Relaxed structures from a DFT study of these cases:
- tetrakis(tert-butoxo)hafnium adsorbed on a full inhibitor layer of acetylacetone (enol) (bound by Hacac → C5H7O2* + ½ H2; 2.5 per nm²) on bare Ru(0001)
- the reaction [C5H6O2]H* + Hf(OtBu)4 → [C5H6O2]Hf(OtBu)3* + tBuOH (Hf(OtBu)4 = tetrakis(tert-butoxo)hafnium) at a full inhibitor layer of acetylacetone (enol) (bound by Hacac → C5H7O2* + ½ H2; 2.5 per nm²) on bare Ru(0001)
- the reaction Hf(OtBu)4 → C16H35HfO4* + H* (by C-H scission; Hf(OtBu)4 = tetrakis(tert-butoxo)hafnium) at a full inhibitor layer of acetylacetone (enol) (bound by Hacac → C5H7O2* + ½ H2; 2.5 per nm²) on bare Ru(0001)
- the reaction Hf(OtBu)4 → Hf(OtBu)3* + OtBu* (Hf(OtBu)4 = tetrakis(tert-butoxo)hafnium) at a full inhibitor layer of acetylacetone (enol) (bound by Hacac → C5H7O2* + ½ H2; 2.5 per nm²) on bare Ru(0001)
- tetrakis(tert-butoxo)hafnium adsorbed on a full inhibitor layer of acetylacetone (enol) (bound by Hacac → C5H7O2* + ½ H2; 2.5 per nm²), less one molecule per cell, on bare Ru(0001)
- the reaction [C5H6O2]H* + Hf(OtBu)4 → [C5H6O2]Hf(OtBu)3* + tBuOH (Hf(OtBu)4 = tetrakis(tert-butoxo)hafnium) at a full inhibitor layer of acetylacetone (enol) (bound by Hacac → C5H7O2* + ½ H2; 2.5 per nm²), less one molecule per cell, on bare Ru(0001)
- the reaction Hf(OtBu)4 → C16H35HfO4* + H* (by C-H scission; Hf(OtBu)4 = tetrakis(tert-butoxo)hafnium) at a full inhibitor layer of acetylacetone (enol) (bound by Hacac → C5H7O2* + ½ H2; 2.5 per nm²), less one molecule per cell, on bare Ru(0001)
- the reaction Hf(OtBu)4 → Hf(OtBu)3* + OtBu* (Hf(OtBu)4 = tetrakis(tert-butoxo)hafnium) at a full inhibitor layer of acetylacetone (enol) (bound by Hacac → C5H7O2* + ½ H2; 2.5 per nm²), less one molecule per cell, on bare Ru(0001)

They can include metastable forms and reference structures, such as a clean host or a free molecule. Learned potentials proposed many of the starting structures, and made any amorphous part.

A slab (C36H64HfO12Ru100), relaxed in r2SCAN+rVV10 with the first 50 atoms held:
213
Lattice="13.485 0 0 -6.7425 11.6784 0 0 0 32.5" pbc="T T F"
Ru 0 1.557 6
Ru 2.697 1.557 6
Ru 5.394 1.557 6
Ru 8.091 1.557 6
Ru 10.788 1.557 6
Ru -1.349 3.893 6
Ru 1.348 3.893 6
Ru 4.045 3.893 6
Ru 6.742 3.893 6
Ru 9.439 3.893 6
Ru -2.697 6.229 6
Ru 0 6.229 6
Ru 2.697 6.229 6
Ru 5.394 6.229 6
Ru 8.091 6.229 6
Ru -4.046 8.564 6
Ru -1.349 8.564 6
Ru 1.348 8.564 6
Ru 4.045 8.564 6
Ru 6.742 8.564 6
Ru -5.394 10.9 6
Ru -2.697 10.9 6
Ru 0 10.9 6
Ru 2.697 10.9 6
Ru 5.394 10.9 6
Ru 1.348 0.779 8.126
Ru 4.045 0.779 8.126
Ru 6.742 0.779 8.126
Ru 9.439 0.779 8.126
Ru 12.136 0.779 8.126
Ru 0 3.114 8.126
Ru 2.697 3.114 8.126
Ru 5.394 3.114 8.126
Ru 8.091 3.114 8.126
Ru 10.788 3.114 8.126
Ru -1.349 5.45 8.126
Ru 1.348 5.45 8.126
Ru 4.045 5.45 8.126
Ru 6.742 5.45 8.126
Ru 9.439 5.45 8.126
Ru -2.697 7.786 8.126
Ru 0 7.786 8.126
Ru 2.697 7.786 8.126
Ru 5.394 7.786 8.126
Ru 8.091 7.786 8.126
Ru -4.046 10.121 8.126
Ru -1.349 10.121 8.126
Ru 1.348 10.121 8.126
Ru 4.045 10.121 8.126
Ru 6.742 10.121 8.126
Ru 2.676 1.565 10.236
Ru 5.401 1.561 10.225
Ru 8.093 1.557 10.248
Ru -1.348 3.889 10.223
Ru 4.032 3.9 10.25
Ru 6.745 3.892 10.244
Ru 9.43 3.876 10.238
Ru -2.703 6.235 10.218
Ru 2.714 6.22 10.244
Ru 5.4 6.224 10.237
Ru -2.69 10.875 10.246
Ru 2.707 10.899 10.238
Ru 0.005 1.556 10.273
Ru 10.789 1.556 10.252
Ru 1.352 3.886 10.26
Ru 0.011 6.224 10.253
Ru 8.09 6.251 10.263
Ru -4.043 8.536 10.271
Ru -1.36 8.563 10.259
Ru 1.345 8.577 10.252
Ru 4.037 8.554 10.272
Ru 6.747 8.568 10.255
Ru -5.412 10.901 10.262
Ru 0.012 10.895 10.251
Ru 5.4 10.89 10.271
Ru 4.038 0.8 12.225
Ru 5.441 3.127 12.249
Ru 6.726 0.818 12.294
Ru 9.438 0.8 12.292
Ru 12.142 0.758 12.291
Ru -0.048 3.124 12.306
Ru 2.735 3.054 12.322
Ru 8.091 3.131 12.27
Ru 10.827 3.109 12.284
Ru 6.764 5.42 12.279
Ru 9.398 5.415 12.29
Ru -1.333 5.454 12.258
Ru 1.314 5.457 12.327
Ru -0.02 7.781 12.264
Ru 2.66 7.774 12.294
Ru 5.395 7.77 12.317
Ru -4.044 10.122 12.278
Ru -1.373 10.137 12.344
Ru 4.074 10.106 12.302
Ru 6.714 10.109 12.288
Ru 1.345 0.771 12.359
Ru 1.381 10.102 12.406
Ru 4.096 5.381 12.464
Ru -2.673 7.741 12.469
Ru 8.087 7.851 12.515
H 4.201 1.011 14.031
O -1.499 3.422 14.008
C -2.884 6.129 13.987
C 3.667 2.041 14.101
H 9.739 5.331 14.092
O 9.148 0.479 14.442
O 6.714 0.629 14.427
H 11.307 0.885 14.369
C 4.855 5.872 14.446
C 2.349 6.206 14.433
O 2.537 7.528 14.395
O -4.25 9.967 14.441
C 2.341 10.757 14.438
C -0.134 10.973 14.436
H 8.151 0.775 14.524
O 1.625 0.93 14.534
H -2.007 5.669 14.465
C 1.035 5.679 14.492
O 5.032 7.283 14.498
C -3.308 7.392 14.546
H 4.077 7.621 14.545
C 8.228 8.955 14.48
H 4.453 10.129 14.51
C -1.4 10.348 14.509
H 4.433 2.63 14.618
C 3.522 5.37 14.551
C 8.709 7.624 14.568
H -3.4 9.539 14.65
C 1.058 10.171 14.552
H 6.948 5.303 14.667
H -0.444 1.186 14.751
H 0.264 6.384 14.8
H 6.65 10.387 14.801
H 9.598 2.83 14.88
H 0.921 4.679 14.89
H -1.364 9.34 14.901
H -2.186 10.969 14.928
C 2.543 1.726 14.961
H 3.368 4.384 14.966
H 0.982 9.173 14.966
C 12.016 1.303 15.101
H 8.104 6.912 15.128
C 3.53 10.155 15.122
H 5.796 4.107 15.24
C 5.975 5.18 15.167
C 11.731 2.782 15.269
C 7.067 9.481 15.264
H 6.286 8.732 15.35
H 3.297 9.152 15.458
C 10.289 3.051 15.697
O -2.622 7.866 15.65
H 0.987 0.437 16.02
H 11.895 0.739 16.028
H 0.224 3.194 16.025
H 10.166 4.1 15.98
H 3.766 10.781 15.986
H 6.067 5.604 16.177
C 2.544 2.156 16.329
C -0.813 3.374 16.306
H 7.42 9.765 16.264
H -0.973 4.449 16.416
H 5.401 0.597 16.625
H 10.026 2.429 16.556
H 3.286 2.879 16.642
O 0.947 0.559 17.007
H 0.96 11.382 16.96
C 1.792 1.548 17.289
H -0.988 2.896 17.274
H 1.295 4.962 17.322
H 1.946 6.606 17.327
H 7.804 7.696 17.46
Hf -1.9 8.114 17.457
C 5.164 0.458 17.681
O -1.038 9.812 17.694
H 4.114 0.174 17.768
O -0.619 6.736 17.891
C 1.58 5.797 17.964
C 0.772 11.337 18.034
H 5.308 1.413 18.193
H 8.323 6.153 18.159
C -0.703 11.054 18.299
C 7.923 7.143 18.393
H 7.807 0.615 18.475
H 1.397 10.552 18.465
H 2.393 5.474 18.619
C 1.861 1.873 18.735
O -3.358 8.005 18.679
H -5.227 9.858 18.686
C 0.387 6.276 18.786
H 2.573 2.673 18.927
H 6.94 7.022 18.853
H -0.536 4.335 18.958
H 0.873 2.178 19.092
H 1.171 8.265 19.095
H 2.149 0.985 19.304
C 8.874 7.886 19.327
C -0.205 5.14 19.614
C -5.126 9.293 19.615
C 0.799 7.432 19.694
C -0.976 10.945 19.797
H -2.027 10.695 19.966
H 7.384 9.259 20.106
H -1.066 5.501 20.18
H -0.358 10.162 20.241
H 5.987 0.209 20.303
H 0.532 4.743 20.316
H -0.06 7.776 20.275
H -4.427 9.819 20.269
H 9.482 6.112 20.391
H 1.582 7.124 20.391
C 9.089 7.104 20.618
H 8.152 6.991 21.166
H -3.679 7.624 21.257

A slab (C20H28O8Ru100), relaxed in r2SCAN+rVV10 with the first 50 atoms held:
156
Lattice="13.485 0 0 -6.7425 11.6784 0 0 0 27.5" pbc="T T F"
Ru 0 1.557 6
Ru 2.697 1.557 6
Ru 5.394 1.557 6
Ru 8.091 1.557 6
Ru 10.788 1.557 6
Ru -1.349 3.893 6
Ru 1.348 3.893 6
Ru 4.045 3.893 6
Ru 6.742 3.893 6
Ru 9.439 3.893 6
Ru -2.697 6.229 6
Ru 0 6.229 6
Ru 2.697 6.229 6
Ru 5.394 6.229 6
Ru 8.091 6.229 6
Ru -4.046 8.564 6
Ru -1.349 8.564 6
Ru 1.348 8.564 6
Ru 4.045 8.564 6
Ru 6.742 8.564 6
Ru -5.394 10.9 6
Ru -2.697 10.9 6
Ru 0 10.9 6
Ru 2.697 10.9 6
Ru 5.394 10.9 6
Ru 1.348 0.779 8.126
Ru 4.045 0.779 8.126
Ru 6.742 0.779 8.126
Ru 9.439 0.779 8.126
Ru 12.136 0.779 8.126
Ru 0 3.114 8.126
Ru 2.697 3.114 8.126
Ru 5.394 3.114 8.126
Ru 8.091 3.114 8.126
Ru 10.788 3.114 8.126
Ru -1.349 5.45 8.126
Ru 1.348 5.45 8.126
Ru 4.045 5.45 8.126
Ru 6.742 5.45 8.126
Ru 9.439 5.45 8.126
Ru -2.697 7.786 8.126
Ru 0 7.786 8.126
Ru 2.697 7.786 8.126
Ru 5.394 7.786 8.126
Ru 8.091 7.786 8.126
Ru -4.046 10.121 8.126
Ru -1.349 10.121 8.126
Ru 1.348 10.121 8.126
Ru 4.045 10.121 8.126
Ru 6.742 10.121 8.126
Ru -0.005 1.556 10.247
Ru 2.684 1.562 10.24
Ru 5.394 1.56 10.239
Ru 8.095 1.559 10.249
Ru 10.796 1.56 10.244
Ru -1.345 3.893 10.244
Ru 1.359 3.898 10.239
Ru 6.744 3.892 10.24
Ru 9.438 3.882 10.226
Ru -2.707 6.231 10.233
Ru 5.398 6.228 10.239
Ru 1.345 8.573 10.247
Ru 0.006 10.898 10.248
Ru 2.707 10.904 10.248
Ru 4.034 3.898 10.252
Ru 0.011 6.217 10.266
Ru 2.706 6.217 10.251
Ru 8.085 6.242 10.259
Ru -4.048 8.55 10.263
Ru -1.359 8.569 10.263
Ru 4.041 8.554 10.272
Ru 6.74 8.565 10.257
Ru -5.403 10.893 10.259
Ru -2.687 10.886 10.264
Ru 5.397 10.897 10.258
Ru 1.304 0.772 12.302
Ru 4.024 0.808 12.267
Ru 6.727 0.82 12.296
Ru 9.468 0.832 12.305
Ru 12.142 0.816 12.272
Ru 2.722 3.047 12.34
Ru -0.023 3.107 12.268
Ru 5.446 3.125 12.254
Ru 8.098 3.132 12.267
Ru 10.823 3.092 12.272
Ru -1.361 5.44 12.299
Ru 6.764 5.417 12.277
Ru 9.436 5.41 12.307
Ru -2.679 7.7 12.339
Ru -0.017 7.78 12.266
Ru 2.665 7.783 12.29
Ru 5.392 7.759 12.317
Ru -4.018 10.107 12.298
Ru 1.361 10.116 12.344
Ru 4.081 10.133 12.332
Ru 6.721 10.123 12.288
Ru 1.303 5.454 12.363
Ru -1.348 10.132 12.353
Ru 4.096 5.379 12.456
Ru 8.1 7.838 12.465
C -2.955 6.133 14.115
H 3.879 0.926 14.161
C 3.433 1.978 14.216
H 9.715 5.316 14.185
H 4.488 9.882 14.204
O 6.788 0.639 14.423
O 1.322 0.926 14.407
C 4.842 5.865 14.444
C 2.346 6.276 14.448
O 2.585 7.591 14.398
O -4.201 9.918 14.446
C 2.484 10.913 14.43
C -0.003 10.981 14.442
O 9.222 0.614 14.468
H 8.196 0.856 14.539
C 3.495 5.4 14.537
C 1.012 5.796 14.533
O 5.055 7.271 14.499
C 8.207 9.005 14.452
C 1.237 10.242 14.515
C -1.247 10.304 14.532
H -2.042 5.725 14.575
H 4.101 7.629 14.559
C 8.566 7.634 14.56
H 6.636 10.497 14.597
H 6.915 5.221 14.652
H 4.151 2.565 14.788
H 0.27 6.548 14.802
C -3.468 7.327 14.754
C 2.145 1.825 14.859
H 3.32 4.416 14.943
H 1.227 9.236 14.914
H -1.197 9.299 14.936
H -3.451 9.417 14.904
C 3.752 10.325 14.946
H -2.048 10.907 14.947
H 0.858 4.818 14.977
H 7.861 6.976 15.058
C 7.025 9.617 15.136
H 5.722 4.059 15.199
C 5.939 5.126 15.151
H 0.014 1.191 15.289
H 6.236 8.886 15.273
O -2.783 8.079 15.496
H 4.322 11.103 15.454
H 3.537 9.493 15.616
C 1.744 2.585 15.999
O -0.43 1.655 16.06
H 7.359 9.995 16.111
H 6.046 5.521 16.169
C 0.486 2.485 16.538
H 2.446 3.264 16.461
H -0.828 3.919 17.362
C 0.014 3.301 17.684
H 0.802 3.944 18.069
H -0.354 2.652 18.482

A slab (C36H64HfO12Ru100), relaxed in r2SCAN+rVV10 with the first 50 atoms held:
213
Lattice="13.485 0 0 -6.7425 11.6784 0 0 0 32.5" pbc="T T F"
Ru 0 1.557 6
Ru 2.697 1.557 6
Ru 5.394 1.557 6
Ru 8.091 1.557 6
Ru 10.788 1.557 6
Ru -1.349 3.893 6
Ru 1.348 3.893 6
Ru 4.045 3.893 6
Ru 6.742 3.893 6
Ru 9.439 3.893 6
Ru -2.697 6.229 6
Ru 0 6.229 6
Ru 2.697 6.229 6
Ru 5.394 6.229 6
Ru 8.091 6.229 6
Ru -4.046 8.564 6
Ru -1.349 8.564 6
Ru 1.348 8.564 6
Ru 4.045 8.564 6
Ru 6.742 8.564 6
Ru -5.394 10.9 6
Ru -2.697 10.9 6
Ru 0 10.9 6
Ru 2.697 10.9 6
Ru 5.394 10.9 6
Ru 1.348 0.779 8.126
Ru 4.045 0.779 8.126
Ru 6.742 0.779 8.126
Ru 9.439 0.779 8.126
Ru 12.136 0.779 8.126
Ru 0 3.114 8.126
Ru 2.697 3.114 8.126
Ru 5.394 3.114 8.126
Ru 8.091 3.114 8.126
Ru 10.788 3.114 8.126
Ru -1.349 5.45 8.126
Ru 1.348 5.45 8.126
Ru 4.045 5.45 8.126
Ru 6.742 5.45 8.126
Ru 9.439 5.45 8.126
Ru -2.697 7.786 8.126
Ru 0 7.786 8.126
Ru 2.697 7.786 8.126
Ru 5.394 7.786 8.126
Ru 8.091 7.786 8.126
Ru -4.046 10.121 8.126
Ru -1.349 10.121 8.126
Ru 1.348 10.121 8.126
Ru 4.045 10.121 8.126
Ru 6.742 10.121 8.126
Ru 2.705 1.551 10.228
Ru 5.391 1.56 10.241
Ru -2.707 6.228 10.25
Ru 5.397 6.227 10.236
Ru -4.047 8.549 10.248
Ru -1.347 8.562 10.235
Ru 1.351 8.575 10.239
Ru -5.398 10.908 10.243
Ru -2.683 10.898 10.233
Ru 0.005 10.905 10.226
Ru 2.716 10.918 10.236
Ru -0.001 1.559 10.276
Ru 8.101 1.556 10.256
Ru 10.792 1.558 10.27
Ru -1.346 3.888 10.251
Ru 1.357 3.899 10.266
Ru 4.046 3.899 10.255
Ru 6.746 3.9 10.252
Ru 9.443 3.898 10.262
Ru 0.015 6.215 10.259
Ru 2.712 6.222 10.253
Ru 8.089 6.24 10.257
Ru 4.043 8.565 10.262
Ru 6.749 8.567 10.268
Ru 5.386 10.902 10.261
Ru -0.013 7.801 12.25
Ru 1.373 0.776 12.282
Ru 6.696 0.766 12.268
Ru 2.722 3.078 12.283
Ru 5.395 3.12 12.262
Ru 8.066 3.116 12.311
Ru 10.804 3.127 12.284
Ru -1.332 5.443 12.268
Ru 6.743 5.429 12.281
Ru 9.48 5.433 12.34
Ru -2.644 7.78 12.291
Ru 2.684 7.828 12.287
Ru 5.385 7.794 12.307
Ru -4.036 10.117 12.264
Ru -1.344 10.126 12.263
Ru 1.32 10.106 12.307
Ru 4.062 10.122 12.28
Ru 6.71 10.125 12.283
Ru 4.03 0.795 12.411
Ru 9.466 0.822 12.432
Ru 12.16 0.762 12.352
Ru 0.009 3.089 12.358
Ru 1.316 5.488 12.362
Ru 8.076 7.832 12.415
Ru 4.098 5.394 12.472
H -2.139 11.228 13.463
C 3.035 1.315 14.223
H 2.042 0.772 14.299
H 2.745 2.404 14.274
O 6.757 0.599 14.368
H 6.967 5.28 14.439
C 4.884 5.947 14.419
C 2.408 6.381 14.448
C -3.813 6.996 14.441
O 2.677 7.686 14.389
O -2.728 7.768 14.414
C 8.212 9.017 14.435
O -4.135 9.819 14.416
C 1.094 11.504 14.418
O 12.302 0.791 14.485
H 7.284 1.916 14.492
C 9.193 1.913 14.525
O 8.013 2.667 14.464
C 0.014 2.862 14.499
C 9.82 5.577 14.489
C 1.052 5.954 14.499
O 5.106 7.352 14.474
H -3.357 9.161 14.516
C 0.969 10.09 14.462
H 6.782 10.633 14.513
C 9.105 0.497 14.564
C 3.537 5.48 14.563
C 8.376 7.621 14.559
H 4.153 7.727 14.552
H 0.342 6.747 14.736
H 5.288 2.35 14.814
H 10.942 3.2 14.756
H -0.647 3.694 14.792
H -2.676 5.275 14.828
H -0.005 9.722 14.779
H 1.81 9.546 14.875
H 0.971 3.103 14.972
H 3.356 4.504 14.998
H 0.854 5.027 15.021
H 9.009 5.029 14.96
C 6.036 5.222 15.037
H 7.568 7.064 15.003
H 3.167 11.623 15.027
C 7.081 9.737 15.079
C -0.535 1.667 15.156
H 5.826 4.17 15.157
H 6.222 9.091 15.226
C 10.215 2.635 15.343
C 3.713 1.129 15.628
H 5.069 11.421 15.663
C 4.797 2.189 15.777
O -2.482 11.526 15.849
H 10.743 1.939 15.981
H 9.69 3.347 15.979
H 6.272 5.66 16.017
H 7.441 10.102 16.05
H 4.359 3.129 16.115
H 1.395 8.071 16.425
H 5.545 1.874 16.507
C -0.462 1.508 16.576
H 2.165 2.326 16.583
O 4.995 11.206 16.635
H 1.909 0.574 16.684
C 2.662 1.363 16.712
H -3.706 6.713 16.999
H 0.052 2.265 17.148
H 1.686 10.477 17.147
H 7.522 7.79 17.151
C 12.429 0.481 17.255
H 0.375 6.982 17.377
C 1.101 7.797 17.436
O -0.685 9.38 17.445
Hf -2.293 10.441 17.469
H 3.143 1.364 17.692
O -3.844 9.283 17.697
H 1.986 7.439 17.967
C -3.526 6.933 18.052
H -2.453 7.092 18.185
C 7.695 7.994 18.208
C 0.486 8.99 18.154
C 1.451 10.174 18.169
C -4.3 8.18 18.471
H 7.144 8.899 18.474
H 9.656 6.066 18.645
C 12.486 0.316 18.729
H 2.383 9.913 18.675
H 0.994 11.021 18.688
H 7.297 7.161 18.793
H 4.626 2.546 18.934
H 6.289 11.078 18.973
O -2.146 11.56 19.019
H 11.477 0.206 19.134
H -0.503 1.159 19.203
H 6.219 1.916 19.377
H -0.589 7.746 19.558
C 0.091 8.601 19.577
C 5.2 2.077 19.735
H 2.532 1.385 19.781
C -4.061 8.488 19.948
C 4.573 0.746 20.141
H -2.995 8.642 20.137
H -0.407 9.435 20.073
H 0.971 8.325 20.163
H -4.596 9.398 20.23
C 3.124 0.939 20.583
H 5.233 2.764 20.583
H -4.407 7.67 20.583
H -4.061 11.654 20.844
H -0.328 11.632 20.95
C 5.38 0.103 21.264
H 3.071 1.593 21.455
H -1.79 10.812 21.529
H 5.377 0.737 22.153

A slab (C36H64HfO12Ru100), relaxed in r2SCAN+rVV10 with the first 50 atoms held:
213
Lattice="13.485 0 0 -6.7425 11.6784 0 0 0 32.5" pbc="T T F"
Ru 0 1.557 6
Ru 2.697 1.557 6
Ru 5.394 1.557 6
Ru 8.091 1.557 6
Ru 10.788 1.557 6
Ru -1.349 3.893 6
Ru 1.348 3.893 6
Ru 4.045 3.893 6
Ru 6.742 3.893 6
Ru 9.439 3.893 6
Ru -2.697 6.229 6
Ru 0 6.229 6
Ru 2.697 6.229 6
Ru 5.394 6.229 6
Ru 8.091 6.229 6
Ru -4.046 8.564 6
Ru -1.349 8.564 6
Ru 1.348 8.564 6
Ru 4.045 8.564 6
Ru 6.742 8.564 6
Ru -5.394 10.9 6
Ru -2.697 10.9 6
Ru 0 10.9 6
Ru 2.697 10.9 6
Ru 5.394 10.9 6
Ru 1.348 0.779 8.126
Ru 4.045 0.779 8.126
Ru 6.742 0.779 8.126
Ru 9.439 0.779 8.126
Ru 12.136 0.779 8.126
Ru 0 3.114 8.126
Ru 2.697 3.114 8.126
Ru 5.394 3.114 8.126
Ru 8.091 3.114 8.126
Ru 10.788 3.114 8.126
Ru -1.349 5.45 8.126
Ru 1.348 5.45 8.126
Ru 4.045 5.45 8.126
Ru 6.742 5.45 8.126
Ru 9.439 5.45 8.126
Ru -2.697 7.786 8.126
Ru 0 7.786 8.126
Ru 2.697 7.786 8.126
Ru 5.394 7.786 8.126
Ru 8.091 7.786 8.126
Ru -4.046 10.121 8.126
Ru -1.349 10.121 8.126
Ru 1.348 10.121 8.126
Ru 4.045 10.121 8.126
Ru 6.742 10.121 8.126
Ru 5.391 1.558 10.248
Ru 10.785 1.55 10.248
Ru -1.341 3.896 10.25
Ru 1.355 3.896 10.243
Ru 4.043 3.895 10.242
Ru -2.709 6.23 10.249
Ru 2.711 6.224 10.243
Ru 5.4 6.227 10.238
Ru -1.351 8.568 10.247
Ru 1.352 8.574 10.248
Ru 0.012 10.915 10.242
Ru 2.711 10.901 10.221
Ru 2.687 1.542 10.257
Ru 0.002 1.55 10.254
Ru 8.098 1.552 10.259
Ru 6.748 3.898 10.256
Ru 9.441 3.899 10.254
Ru 0.011 6.222 10.255
Ru 8.091 6.239 10.254
Ru -4.052 8.554 10.257
Ru 4.043 8.556 10.273
Ru 6.745 8.566 10.28
Ru -5.402 10.906 10.263
Ru -2.704 10.907 10.253
Ru 5.383 10.903 10.255
Ru 4.014 0.825 12.328
Ru 6.699 0.785 12.299
Ru 12.139 0.761 12.278
Ru -0.006 3.109 12.271
Ru 2.702 3.116 12.263
Ru 5.404 3.117 12.258
Ru 8.091 3.115 12.317
Ru 10.837 3.106 12.271
Ru -1.328 5.439 12.269
Ru 6.752 5.429 12.277
Ru 9.48 5.424 12.348
Ru -2.652 7.777 12.294
Ru -0.015 7.793 12.251
Ru 2.674 7.811 12.305
Ru 5.378 7.773 12.329
Ru -4.03 10.118 12.289
Ru -1.347 10.131 12.259
Ru 1.308 10.102 12.323
Ru 4.065 10.129 12.286
Ru 6.682 10.143 12.3
Ru 1.316 0.801 12.355
Ru 9.493 0.8 12.445
Ru 4.103 5.379 12.446
Ru 1.31 5.461 12.352
Ru 8.064 7.827 12.437
O 6.812 0.662 14.411
C 9.446 1.718 14.414
C 4.807 5.822 14.444
C 2.314 6.249 14.441
O 2.561 7.562 14.408
O -2.757 7.705 14.415
C 8.2 8.967 14.41
O -4.118 9.758 14.446
C 9.168 0.321 14.549
O 1.348 1.133 14.491
C 3.731 1.062 14.485
O 8.349 2.624 14.504
H 11.096 3.164 14.462
C 3.457 5.362 14.521
C 9.813 5.511 14.516
C 0.983 5.756 14.512
C -3.842 6.924 14.464
O 5.045 7.225 14.539
H -3.366 9.06 14.536
C 0.812 10.073 14.47
H 6.727 10.591 14.462
C 1.08 11.471 14.452
H 7.546 1.998 14.577
H 6.86 5.081 14.616
H 4.103 7.607 14.595
C 8.349 7.561 14.577
H -2.981 11.647 14.561
H -0.218 9.815 14.729
H -2.677 5.215 14.845
H 0.225 6.493 14.76
H 3.274 4.367 14.908
H 0.821 4.776 14.949
H 1.556 9.411 14.902
H 3.193 11.343 14.945
C 2.452 1.532 15.001
H 4.594 1.493 14.986
H 11.485 1.548 15.048
C 10.69 2.296 15.016
H 9.014 4.93 14.963
H 7.536 7.011 15.029
C 7.06 9.701 15.035
H 5.607 3.967 15.138
C 5.883 5.025 15.122
H 6.214 9.041 15.209
H 10.47 2.653 16.029
H 7.422 10.117 15.981
C 2.501 2.468 16.097
H 6.026 5.379 16.153
H -1.131 7.256 16.17
H 3.513 2.732 16.379
H 5.246 10.987 16.481
H 8.48 3.685 16.707
O 0.242 2.948 16.769
C 1.542 3.142 16.817
H 0.359 7.033 17.115
H -3.362 6.853 17.186
C -0.673 7.386 17.151
H 10.619 0.082 17.298
H 8.534 1.291 17.253
H -0.058 0.979 17.446
H 1.569 5.18 17.402
H -0.662 8.455 17.379
C 4.677 11.029 17.412
H 4.234 10.045 17.58
C 1.994 4.232 17.749
C 8.515 3.988 17.754
H 3.078 4.326 17.784
H 9.119 4.89 17.837
O -1.414 5.234 17.927
H 7.367 10.393 17.922
H 7.495 4.217 18.075
C -1.471 6.63 18.206
C -2.926 7.086 18.16
O -0.582 1.054 18.259
C 8.377 1.565 18.299
O 10.484 2.715 18.306
Hf -1.168 3.359 18.282
H -2.989 8.165 18.315
H 7.302 1.68 18.459
C 9.101 2.873 18.613
C 5.573 11.426 18.575
H 1.618 4.063 18.764
C 6.717 10.448 18.796
H 8.733 0.749 18.931
H -3.512 6.592 18.938
H 6.328 9.446 18.986
H 0.156 6.538 19.624
C -0.886 6.863 19.593
H 10.801 0.743 19.733
H -6.164 10.757 19.651
H -0.929 7.922 19.857
C 4.774 11.61 19.85
C 8.988 3.217 20.095
O -0.453 3.422 20.051
H 4.234 10.689 20.075
H 9.503 4.16 20.3
H -1.446 6.293 20.337
H 7.943 3.321 20.395
H 1.886 2.305 20.589
H 12.174 0.155 20.691
H 9.448 2.436 20.705
H 0.586 1.163 20.932
H 1.577 4.767 21.078
C 1.078 2.069 21.284
C 0.082 3.225 21.348
C 0.793 4.501 21.789
H 0.089 5.331 21.851
H 11.893 2.008 21.976
H 1.511 1.876 22.267
C -1.068 2.909 22.298
H -1.782 3.735 22.306
H 1.252 4.36 22.769
H -0.702 2.755 23.315
